Relaxed structures from a DFT study of Ir(acac)(CO) adsorbed on Si-terminated IrSi(011) (axes b < a < c)

They can include metastable forms and reference structures, such as a clean host or a free molecule. Learned potentials proposed many of the starting structures, and made any amorphous part.

A slab (C6H7Ir49O3Si48), relaxed in rev-vdW-DF2 with the first 48 atoms held:
113
Lattice="13.176 0 0 -5.5698 11.9409 0 0 0 25" pbc="T T F"
Si 6.923 2.416 6
Si -0.296 2.818 6
Si 2.237 5.401 6
Si 8.194 5.803 6
Si -2.449 8.386 6
Si 3.507 8.788 6
Si 6.04 11.371 6
Si -1.179 11.774 6
Ir 0.398 0.6 6.788
Ir 4.62 2.107 6.788
Ir 8.888 3.585 6.788
Ir -0.066 5.092 6.788
Ir 4.201 6.571 6.788
Ir 8.423 8.078 6.788
Ir -0.485 9.556 6.788
Ir 3.737 11.063 6.788
Ir 6.696 0.194 7.05
Ir 10.963 1.672 7.05
Ir 2.009 3.179 7.05
Ir 6.277 4.657 7.05
Ir -2.677 6.164 7.05
Ir 1.59 7.643 7.05
Ir 5.812 9.15 7.05
Ir -3.096 10.628 7.05
Si 2.703 0.961 7.837
Si 8.66 1.364 7.837
Si 11.193 3.947 7.837
Si 3.973 4.349 7.837
Si 6.506 6.932 7.837
Si -0.713 7.334 7.837
Si 1.82 9.917 7.837
Si 7.777 10.319 7.837
Si 12.434 0.724 8.916
Si 5.215 1.126 8.916
Si 7.747 3.709 8.916
Si 0.528 4.111 8.916
Si 3.061 6.694 8.916
Si 9.018 7.096 8.916
Si -1.625 9.68 8.916
Si 4.331 10.082 8.916
Ir 10.131 0.415 9.704
Ir 1.222 1.894 9.704
Ir 5.444 3.401 9.704
Ir 9.712 4.879 9.704
Ir 0.758 6.386 9.704
Ir 5.025 7.864 9.704
Ir -3.929 9.371 9.704
Ir 0.339 10.849 9.704
Ir 7.523 1.504 9.91
Ir 11.788 2.96 9.908
Ir 2.84 4.501 9.888
Ir 7.108 5.955 9.918
Ir -1.855 7.477 9.908
Ir 2.427 8.94 9.897
Ir 6.643 10.461 9.917
Ir -2.258 11.927 9.92
Si 3.537 2.271 10.674
Si 9.495 2.649 10.748
Si -1.183 5.263 10.7
Si 4.82 5.626 10.74
Si 7.309 8.241 10.736
Si 0.138 8.612 10.725
Si 2.628 11.221 10.726
Si -4.554 11.594 10.756
Si 0.061 2.066 11.875
Si 6.099 2.478 11.891
Si 8.576 5.101 11.887
Si 1.402 5.472 11.874
Si 3.892 8.081 11.876
Si -3.258 8.437 11.885
Si -0.805 11.048 11.887
Si 5.234 11.427 11.886
Ir 2.093 3.219 12.368
Ir 6.808 0.253 12.55
Ir 1.591 7.792 12.546
Ir 10.944 1.82 12.602
Ir 6.27 4.804 12.61
Ir -2.535 6.22 12.552
Ir 5.937 9.206 12.588
Ir -3.108 10.77 12.597
Ir -0.521 4.29 12.697
Ir 4.128 1.313 12.755
Ir 8.345 2.862 12.804
Ir 3.652 5.813 12.78
Ir 7.975 7.288 12.792
Ir -1.02 8.785 12.765
Ir 3.286 10.276 12.785
Ir 7.467 11.802 12.819
Si 9.06 0.61 13.409
Si 10.341 4.026 13.417
Si 5.628 6.987 13.414
Si 8.197 9.56 13.425
Si 0.95 9.957 13.411
Si 1.841 1 13.517
Si 4.417 3.592 13.497
Si -0.275 6.56 13.565
Ir 2.753 2.668 14.914
O -0.076 6.405 15.262
H -2.665 6.981 15.637
H -0.416 1.671 15.659
O 1.268 3.905 15.727
C -0.926 5.878 16.141
C 0.174 3.601 16.294
C 3.617 1.898 16.379
C -2.054 6.772 16.536
C -0.132 2.17 16.606
C -0.808 4.595 16.624
H -1.655 7.739 16.878
H 0.769 1.662 16.984
O 4.194 1.331 17.212
H -0.962 2.061 17.313
H -1.599 4.266 17.299
H -2.688 6.331 17.314

A slab (C6H7Ir49O3Si48), relaxed in rev-vdW-DF2 with the first 48 atoms held:
113
Lattice="13.176 0 0 -5.5698 11.9409 0 0 0 25" pbc="T T F"
Si 6.923 2.416 6
Si -0.296 2.818 6
Si 2.237 5.401 6
Si 8.194 5.803 6
Si -2.449 8.386 6
Si 3.507 8.788 6
Si 6.04 11.371 6
Si -1.179 11.774 6
Ir 0.398 0.6 6.788
Ir 4.62 2.107 6.788
Ir 8.888 3.585 6.788
Ir -0.066 5.092 6.788
Ir 4.201 6.571 6.788
Ir 8.423 8.078 6.788
Ir -0.485 9.556 6.788
Ir 3.737 11.063 6.788
Ir 6.696 0.194 7.05
Ir 10.963 1.672 7.05
Ir 2.009 3.179 7.05
Ir 6.277 4.657 7.05
Ir -2.677 6.164 7.05
Ir 1.59 7.643 7.05
Ir 5.812 9.15 7.05
Ir -3.096 10.628 7.05
Si 2.703 0.961 7.837
Si 8.66 1.364 7.837
Si 11.193 3.947 7.837
Si 3.973 4.349 7.837
Si 6.506 6.932 7.837
Si -0.713 7.334 7.837
Si 1.82 9.917 7.837
Si 7.777 10.319 7.837
Si 12.434 0.724 8.916
Si 5.215 1.126 8.916
Si 7.747 3.709 8.916
Si 0.528 4.111 8.916
Si 3.061 6.694 8.916
Si 9.018 7.096 8.916
Si -1.625 9.68 8.916
Si 4.331 10.082 8.916
Ir 10.131 0.415 9.704
Ir 1.222 1.894 9.704
Ir 5.444 3.401 9.704
Ir 9.712 4.879 9.704
Ir 0.758 6.386 9.704
Ir 5.025 7.864 9.704
Ir -3.929 9.371 9.704
Ir 0.339 10.849 9.704
Ir 7.526 1.504 9.945
Ir -1.373 2.968 9.907
Ir 2.835 4.483 9.903
Ir 7.108 5.961 9.916
Ir -1.834 7.485 9.934
Ir 2.429 8.946 9.914
Ir -2.252 11.92 9.864
Ir 6.643 10.482 9.957
Si 3.518 2.252 10.728
Si 9.514 2.651 10.724
Si -1.169 5.247 10.718
Si 4.812 5.63 10.742
Si 7.298 8.237 10.746
Si 0.163 8.61 10.739
Si -4.54 11.623 10.672
Si 2.61 11.224 10.754
Si -0.811 11.023 11.767
Si 0.093 2.035 11.932
Si 6.098 2.477 11.87
Si 8.557 5.081 11.878
Si 1.423 5.434 11.881
Si 3.872 8.067 11.89
Si -3.317 8.386 11.864
Si 5.175 11.378 11.896
Ir -3.107 10.735 12.396
Ir 10.932 1.777 12.547
Ir 2.13 3.198 12.526
Ir 6.724 0.233 12.584
Ir 6.255 4.801 12.585
Ir -2.557 6.183 12.556
Ir 1.554 7.772 12.605
Ir 5.917 9.168 12.577
Ir -1.107 8.777 12.728
Ir 7.426 11.673 12.749
Ir 4.159 1.331 12.845
Ir 8.337 2.826 12.76
Ir -0.513 4.258 12.756
Ir 3.647 5.819 12.79
Ir 7.965 7.268 12.792
Ir 3.23 10.245 12.805
Si 9.008 0.59 13.412
Si 4.362 3.593 13.426
Si 10.319 3.978 13.393
Si -0.319 6.551 13.407
Si 5.618 6.988 13.445
Si 1.888 0.938 13.505
Si 8.228 9.537 13.528
Si 1.002 9.864 13.635
Ir -0.879 11.038 14.345
C -5.191 11.707 14.971
O 1.447 0.684 15.109
H 12.055 1.251 15.418
C 8.376 10.256 15.354
C 5.325 0.326 15.589
H 5.913 11.506 15.588
C 12.338 0.24 15.737
O -2.358 10.17 15.7
C -3.526 9.776 15.923
H 7.545 9.803 15.916
H 8.916 7.791 16.295
O 5.766 1.061 16.367
H 12.593 0.264 16.813
C -3.663 8.562 16.811
H -2.674 8.158 17.053
H 8.979 8.824 17.738

A slab (C6H7Ir49O3Si48), relaxed in rev-vdW-DF2 with the first 48 atoms held:
113
Lattice="13.176 0 0 -5.5698 11.9409 0 0 0 25" pbc="T T F"
Si 6.923 2.416 6
Si -0.296 2.818 6
Si 2.237 5.401 6
Si 8.194 5.803 6
Si -2.449 8.386 6
Si 3.507 8.788 6
Si 6.04 11.371 6
Si -1.179 11.774 6
Ir 0.398 0.6 6.788
Ir 4.62 2.107 6.788
Ir 8.888 3.585 6.788
Ir -0.066 5.092 6.788
Ir 4.201 6.571 6.788
Ir 8.423 8.078 6.788
Ir -0.485 9.556 6.788
Ir 3.737 11.063 6.788
Ir 6.696 0.194 7.05
Ir 10.963 1.672 7.05
Ir 2.009 3.179 7.05
Ir 6.277 4.657 7.05
Ir -2.677 6.164 7.05
Ir 1.59 7.643 7.05
Ir 5.812 9.15 7.05
Ir -3.096 10.628 7.05
Si 2.703 0.961 7.837
Si 8.66 1.364 7.837
Si 11.193 3.947 7.837
Si 3.973 4.349 7.837
Si 6.506 6.932 7.837
Si -0.713 7.334 7.837
Si 1.82 9.917 7.837
Si 7.777 10.319 7.837
Si 12.434 0.724 8.916
Si 5.215 1.126 8.916
Si 7.747 3.709 8.916
Si 0.528 4.111 8.916
Si 3.061 6.694 8.916
Si 9.018 7.096 8.916
Si -1.625 9.68 8.916
Si 4.331 10.082 8.916
Ir 10.131 0.415 9.704
Ir 1.222 1.894 9.704
Ir 5.444 3.401 9.704
Ir 9.712 4.879 9.704
Ir 0.758 6.386 9.704
Ir 5.025 7.864 9.704
Ir -3.929 9.371 9.704
Ir 0.339 10.849 9.704
Ir 7.527 1.507 9.942
Ir -1.374 2.968 9.907
Ir 2.835 4.482 9.902
Ir 7.108 5.96 9.914
Ir -1.834 7.488 9.935
Ir 2.428 8.944 9.912
Ir -2.253 11.919 9.865
Ir 6.645 10.482 9.956
Si 3.518 2.249 10.732
Si 9.513 2.653 10.725
Si -1.172 5.249 10.719
Si 4.813 5.628 10.74
Si 7.303 8.235 10.745
Si 0.159 8.611 10.742
Si 2.613 11.224 10.742
Si -4.536 11.621 10.677
Si -0.813 11.025 11.776
Si 0.091 2.037 11.927
Si 6.098 2.477 11.87
Si 8.559 5.089 11.879
Si 1.423 5.429 11.878
Si 3.873 8.059 11.885
Si -3.312 8.401 11.875
Si 5.174 11.381 11.889
Ir -3.106 10.756 12.414
Ir 10.929 1.783 12.546
Ir 2.132 3.198 12.524
Ir 6.733 0.235 12.552
Ir 6.258 4.802 12.585
Ir -2.556 6.192 12.564
Ir 1.557 7.766 12.597
Ir 5.912 9.165 12.566
Ir -1.103 8.788 12.744
Ir 7.408 11.676 12.744
Ir 8.337 2.832 12.762
Ir -0.515 4.259 12.756
Ir 3.647 5.813 12.788
Ir 7.968 7.276 12.796
Ir 3.236 10.243 12.793
Ir 4.157 1.326 12.854
Si 9.007 0.59 13.405
Si 4.365 3.591 13.428
Si 10.318 3.983 13.393
Si -0.315 6.553 13.404
Si 5.618 6.987 13.442
Si 1.871 0.956 13.516
Si 8.212 9.55 13.523
Si 1.029 9.851 13.626
Ir -0.783 11.05 14.38
C -5.264 11.744 14.972
O 1.341 0.76 15.1
H 11.939 1.248 15.402
C 8.338 10.31 15.362
H -2.857 7.896 15.549
C 5.506 0.324 15.585
H 5.844 11.488 15.576
C 12.249 0.247 15.727
O -2.474 10.604 15.684
C -3.505 9.9 15.811
H 7.545 9.801 15.93
O 6.011 1.05 16.333
C -3.354 8.497 16.334
H 8.865 8.02 16.581
H 12.497 0.282 16.805
H -2.692 8.504 17.21

A slab (C6H7Ir49O3Si48), relaxed in rev-vdW-DF2 with the first 48 atoms held:
113
Lattice="13.176 0 0 -5.5698 11.9409 0 0 0 25" pbc="T T F"
Si 6.923 2.416 6
Si -0.296 2.818 6
Si 2.237 5.401 6
Si 8.194 5.803 6
Si -2.449 8.386 6
Si 3.507 8.788 6
Si 6.04 11.371 6
Si -1.179 11.774 6
Ir 0.398 0.6 6.788
Ir 4.62 2.107 6.788
Ir 8.888 3.585 6.788
Ir -0.066 5.092 6.788
Ir 4.201 6.571 6.788
Ir 8.423 8.078 6.788
Ir -0.485 9.556 6.788
Ir 3.737 11.063 6.788
Ir 6.696 0.194 7.05
Ir 10.963 1.672 7.05
Ir 2.009 3.179 7.05
Ir 6.277 4.657 7.05
Ir -2.677 6.164 7.05
Ir 1.59 7.643 7.05
Ir 5.812 9.15 7.05
Ir -3.096 10.628 7.05
Si 2.703 0.961 7.837
Si 8.66 1.364 7.837
Si 11.193 3.947 7.837
Si 3.973 4.349 7.837
Si 6.506 6.932 7.837
Si -0.713 7.334 7.837
Si 1.82 9.917 7.837
Si 7.777 10.319 7.837
Si 12.434 0.724 8.916
Si 5.215 1.126 8.916
Si 7.747 3.709 8.916
Si 0.528 4.111 8.916
Si 3.061 6.694 8.916
Si 9.018 7.096 8.916
Si -1.625 9.68 8.916
Si 4.331 10.082 8.916
Ir 10.131 0.415 9.704
Ir 1.222 1.894 9.704
Ir 5.444 3.401 9.704
Ir 9.712 4.879 9.704
Ir 0.758 6.386 9.704
Ir 5.025 7.864 9.704
Ir -3.929 9.371 9.704
Ir 0.339 10.849 9.704
Ir 7.527 1.507 9.942
Ir -1.374 2.968 9.907
Ir 2.835 4.482 9.902
Ir 7.108 5.96 9.914
Ir -1.834 7.487 9.935
Ir 2.428 8.944 9.912
Ir -2.253 11.919 9.865
Ir 6.645 10.482 9.956
Si 3.518 2.249 10.732
Si 9.514 2.654 10.725
Si -1.172 5.25 10.719
Si 4.813 5.628 10.741
Si 7.303 8.235 10.745
Si 0.159 8.611 10.742
Si 2.613 11.224 10.742
Si -4.536 11.621 10.677
Si -0.813 11.025 11.776
Si 0.091 2.037 11.927
Si 6.098 2.477 11.87
Si 8.559 5.089 11.879
Si 1.423 5.429 11.878
Si 3.873 8.059 11.885
Si -3.312 8.401 11.874
Si 5.174 11.381 11.889
Ir -3.106 10.755 12.414
Ir 10.929 1.783 12.546
Ir 2.132 3.198 12.525
Ir 6.733 0.235 12.552
Ir 6.258 4.802 12.585
Ir -2.556 6.192 12.565
Ir 1.557 7.766 12.597
Ir 5.912 9.165 12.566
Ir -1.103 8.788 12.743
Ir 7.408 11.676 12.744
Ir 8.337 2.832 12.762
Ir -0.515 4.259 12.756
Ir 3.647 5.814 12.788
Ir 7.968 7.276 12.796
Ir 3.236 10.243 12.793
Ir 4.158 1.326 12.854
Si 9.007 0.59 13.405
Si 4.365 3.591 13.428
Si 10.318 3.983 13.393
Si -0.315 6.553 13.405
Si 5.618 6.987 13.442
Si 1.871 0.955 13.516
Si 8.213 9.55 13.524
Si 1.029 9.852 13.626
Ir -0.785 11.05 14.379
C -5.262 11.743 14.972
O 1.344 0.757 15.1
H 11.942 1.249 15.402
C 8.339 10.308 15.363
H -2.933 7.873 15.538
C 5.503 0.325 15.585
H 5.846 11.489 15.576
C 12.251 0.247 15.726
O -2.471 10.596 15.685
C -3.506 9.897 15.817
H 7.544 9.802 15.931
O 6.007 1.051 16.333
C -3.362 8.496 16.347
H 8.861 8.049 16.656
H 12.499 0.282 16.804
H -2.645 8.491 17.179

A slab (C6H7Ir49O3Si48), relaxed in rev-vdW-DF2 with the first 48 atoms held:
113
Lattice="13.176 0 0 -5.5698 11.9409 0 0 0 25" pbc="T T F"
Si 6.923 2.416 6
Si -0.296 2.818 6
Si 2.237 5.401 6
Si 8.194 5.803 6
Si -2.449 8.386 6
Si 3.507 8.788 6
Si 6.04 11.371 6
Si -1.179 11.774 6
Ir 0.398 0.6 6.788
Ir 4.62 2.107 6.788
Ir 8.888 3.585 6.788
Ir -0.066 5.092 6.788
Ir 4.201 6.571 6.788
Ir 8.423 8.078 6.788
Ir -0.485 9.556 6.788
Ir 3.737 11.063 6.788
Ir 6.696 0.194 7.05
Ir 10.963 1.672 7.05
Ir 2.009 3.179 7.05
Ir 6.277 4.657 7.05
Ir -2.677 6.164 7.05
Ir 1.59 7.643 7.05
Ir 5.812 9.15 7.05
Ir -3.096 10.628 7.05
Si 2.703 0.961 7.837
Si 8.66 1.364 7.837
Si 11.193 3.947 7.837
Si 3.973 4.349 7.837
Si 6.506 6.932 7.837
Si -0.713 7.334 7.837
Si 1.82 9.917 7.837
Si 7.777 10.319 7.837
Si 12.434 0.724 8.916
Si 5.215 1.126 8.916
Si 7.747 3.709 8.916
Si 0.528 4.111 8.916
Si 3.061 6.694 8.916
Si 9.018 7.096 8.916
Si -1.625 9.68 8.916
Si 4.331 10.082 8.916
Ir 10.131 0.415 9.704
Ir 1.222 1.894 9.704
Ir 5.444 3.401 9.704
Ir 9.712 4.879 9.704
Ir 0.758 6.386 9.704
Ir 5.025 7.864 9.704
Ir -3.929 9.371 9.704
Ir 0.339 10.849 9.704
Ir 7.515 1.497 9.908
Ir -1.364 3.002 9.944
Ir 7.119 5.958 9.881
Ir -1.857 7.473 9.907
Ir 2.429 8.945 9.903
Ir 6.64 10.452 9.907
Ir -2.267 11.92 9.902
Ir 2.851 4.505 9.973
Si 3.521 2.251 10.746
Si 9.494 2.651 10.707
Si -1.205 5.286 10.733
Si 4.827 5.653 10.714
Si 7.314 8.23 10.727
Si 0.107 8.64 10.716
Si 2.623 11.227 10.718
Si -4.548 11.582 10.737
Si 0.089 2.016 11.844
Si 1.384 5.391 11.799
Si 6.084 2.451 11.91
Si 8.586 5.065 11.866
Si 3.916 8.013 11.897
Si -3.252 8.414 11.885
Si -0.815 11.075 11.886
Si 5.24 11.365 11.875
Ir 6.225 4.808 12.449
Ir 10.929 1.77 12.525
Ir 1.539 7.754 12.461
Ir 6.83 0.232 12.565
Ir 2.102 3.166 12.622
Ir -2.505 6.186 12.613
Ir 5.957 9.143 12.554
Ir -3.106 10.758 12.59
Ir -0.506 4.166 12.702
Ir 3.291 10.223 12.744
Ir 4.178 1.329 12.799
Ir 8.336 2.833 12.751
Ir 7.996 7.227 12.761
Ir -1.036 8.803 12.782
Ir 7.462 11.762 12.784
Ir 3.547 5.799 12.879
Si 9.075 0.577 13.39
Si 10.327 3.969 13.416
Si 8.188 9.514 13.418
Si 0.945 9.952 13.357
Si 1.833 0.979 13.45
Si 4.408 3.624 13.575
Si -0.339 6.618 13.567
Si 5.752 6.878 13.563
Ir 1.309 5.162 14.466
H 3.718 8.793 14.762
C 3.799 6.611 14.969
O 5.231 6.653 15.149
O 4.353 3.592 15.321
C 3.298 7.99 15.389
H 2.203 8.054 15.383
C 0.23 4.491 15.802
C 3.068 5.601 15.804
C 3.518 4.277 16.062
H 3.674 8.156 16.414
O -0.434 4.03 16.638
H 2.601 6.035 16.698
H 2.725 2.56 17.049
C 3.106 3.56 17.305
H 4.003 3.411 17.929
H 2.356 4.114 17.879
